Relaxed point defects in Zr3IrN (Cmcm)

Each is one defect in a periodic cell, named by the atoms that it adds and removes. Nearby atoms may have rearranged, and its site needn't be the most stable one. Unless it was free, the lattice is the bulk crystal's, which may come from another functional.

One Zr vacancy (Ir12N12Zr35), relaxed in r2SCAN:
59
Lattice="-9.9061 0 0 4.9531 5.7805 8.8747 0 23.122 17.7494" pbc="T T T"
Ir -8.233 2.834 2.219
Ir -4.953 2.824 2.219
Ir -1.673 2.834 2.219
Zr -6.614 4.274 3.904
Zr -3.292 4.274 3.904
Zr 0 4.292 3.902
Zr -4.953 5.067 6.595
Zr -1.646 5.123 6.66
Zr 1.646 5.123 6.66
Ir -4.953 8.71 6.739
Zr -6.549 7.262 8.439
Zr -3.357 7.262 8.439
Zr 0 7.277 8.363
N -6.607 11.564 8.88
N -3.299 11.564 8.88
N 0 11.565 8.898
Zr -4.953 10.072 9.41
Zr -1.661 10.054 9.408
Zr 1.661 10.054 9.408
Zr -6.627 12.237 11.093
Zr -3.279 12.237 11.093
Zr 0 12.237 11.093
Ir -8.252 14.424 11.093
Ir -4.953 14.354 11.093
Ir -1.654 14.424 11.093
Zr -6.561 15.838 12.79
Zr -3.345 15.838 12.79
Zr 0 15.83 12.798
N -3.299 11.564 13.306
N 0 11.565 13.289
N 3.299 11.564 13.306
N -4.953 17.225 13.48
Zr -4.953 13.076 13.845
Zr -1.646 13.07 13.851
Zr 1.646 13.07 13.851
Ir -3.271 14.48 15.539
Ir 3.271 14.48 15.539
Zr -1.646 16.684 15.526
Zr 1.646 16.684 15.526
Zr -4.953 16.628 15.591
Zr -6.599 18.851 17.21
Zr -3.307 18.851 17.21
Zr 0 18.856 17.217
N -6.655 23.12 17.768
N -3.252 23.12 17.768
Zr -4.953 21.61 18.263
Zr -1.608 21.618 18.272
Zr 1.608 21.618 18.272
Zr -6.542 23.771 19.968
Zr -3.364 23.771 19.968
N -3.252 23.12 22.168
N 3.252 23.12 22.168
Zr -1.596 24.604 22.622
Zr 1.596 24.604 22.622
Zr -4.953 24.619 22.698
Ir 0 26.052 24.323
Ir -3.271 26.041 24.397
Ir 3.271 26.041 24.397
N -4.953 28.786 26.456

One Ir vacancy (Ir11N12Zr36), relaxed in r2SCAN:
59
Lattice="-9.9061 0 0 4.9531 5.7805 8.8747 0 23.122 17.7494" pbc="T T T"
Ir -8.252 2.872 2.219
Ir -4.953 2.856 2.219
Ir -1.654 2.872 2.219
Zr -6.616 4.297 3.921
Zr -3.29 4.297 3.921
Zr 0 4.317 3.907
N -4.953 5.781 4.447
N -8.25 5.799 4.453
N -1.656 5.799 4.453
Zr -4.953 5.098 6.684
Zr -1.66 5.12 6.671
Zr 1.66 5.12 6.671
Ir -8.247 8.702 6.698
Ir -1.659 8.702 6.698
Zr -6.599 7.272 8.368
Zr -3.307 7.272 8.368
Zr 0 7.285 8.38
Zr -4.953 10.097 9.405
Zr -1.663 10.078 9.391
Zr 1.663 10.078 9.391
Zr 0 12.189 11.093
Zr -6.598 12.31 11.093
Zr -3.308 12.31 11.093
Ir -8.303 14.403 11.093
Ir -1.604 14.403 11.093
Zr -6.603 15.822 12.724
Zr -3.303 15.822 12.724
Zr 0 15.844 12.806
N -8.223 17.324 13.298
N -1.684 17.324 13.298
Zr -1.646 13.086 13.824
Zr 1.646 13.086 13.824
Zr -4.953 13.05 13.915
Ir 0 14.508 15.542
Zr -4.953 16.659 15.503
Zr -1.66 16.681 15.516
Zr 1.66 16.681 15.516
Zr 0 18.83 17.146
Zr -6.599 18.866 17.237
Zr -3.307 18.866 17.237
N -4.953 17.342 17.74
N -1.656 17.36 17.734
N 1.656 17.36 17.734
N -6.637 23.104 17.763
N -3.269 23.104 17.763
N 0 23.094 17.781
Zr -4.953 21.624 18.256
Zr -1.65 21.602 18.337
Zr 1.65 21.602 18.337
Zr -6.602 23.793 19.968
Zr -3.304 23.793 19.968
Zr 0 23.818 19.968
N 0 23.094 22.155
Zr -4.953 24.627 22.681
Zr -1.646 24.613 22.694
Zr 1.646 24.613 22.694
Ir -3.294 26.043 24.364
Ir 3.294 26.043 24.364
Ir 0 26.069 24.394

One N vacancy (Ir12N11Zr36), relaxed in r2SCAN:
59
Lattice="-9.9061 0 0 4.9531 5.7805 8.8747 0 23.122 17.7494" pbc="T T T"
N -6.6 0 0
N -3.306 0 0
Ir -8.263 2.843 2.199
Ir -4.953 2.838 2.213
Ir -1.643 2.843 2.199
Zr -6.608 4.278 3.902
Zr -3.298 4.278 3.902
Zr 0 4.273 3.92
Zr -4.953 5.088 6.556
Zr -1.666 5.131 6.647
Zr 1.666 5.131 6.647
Ir -8.244 8.687 6.676
Ir -4.953 8.66 6.714
Ir -1.663 8.687 6.676
Zr -6.66 7.326 8.353
Zr -3.246 7.326 8.353
Zr 0 7.284 8.372
N -6.605 11.561 8.875
N -3.301 11.561 8.875
N 0 11.561 8.875
Zr -4.953 10.056 9.386
Zr -1.647 10.062 9.393
Zr 1.647 10.062 9.393
Zr -6.598 12.232 11.093
Zr -3.308 12.232 11.093
Zr 0 12.233 11.094
Zr -6.602 15.831 12.808
Zr -3.304 15.831 12.808
Zr 0 15.827 12.792
N -3.309 11.564 13.3
N 0 11.566 13.277
N 3.309 11.564 13.3
N -8.262 17.338 13.324
N -4.953 17.337 13.348
N -1.644 17.338 13.324
Zr -4.953 13.076 13.832
Zr -1.649 13.072 13.816
Zr 1.649 13.072 13.816
Zr -4.953 16.67 15.53
Zr -1.645 16.671 15.531
Zr 1.645 16.671 15.531
Zr -6.6 18.841 17.231
Zr -3.306 18.841 17.231
Zr 0 18.846 17.238
Zr -4.953 21.618 18.252
Zr -1.707 21.576 18.271
Zr 1.707 21.576 18.271
Ir -3.29 20.215 19.948
Ir 0 20.242 19.91
Ir 3.29 20.215 19.948
Zr -6.619 23.772 19.977
Zr -3.287 23.772 19.977
Zr 0 23.815 20.068
Zr -4.953 24.63 22.704
Zr -1.655 24.624 22.722
Zr 1.655 24.624 22.722
Ir -3.31 26.059 24.425
Ir 0 26.064 24.411
Ir 3.31 26.059 24.425
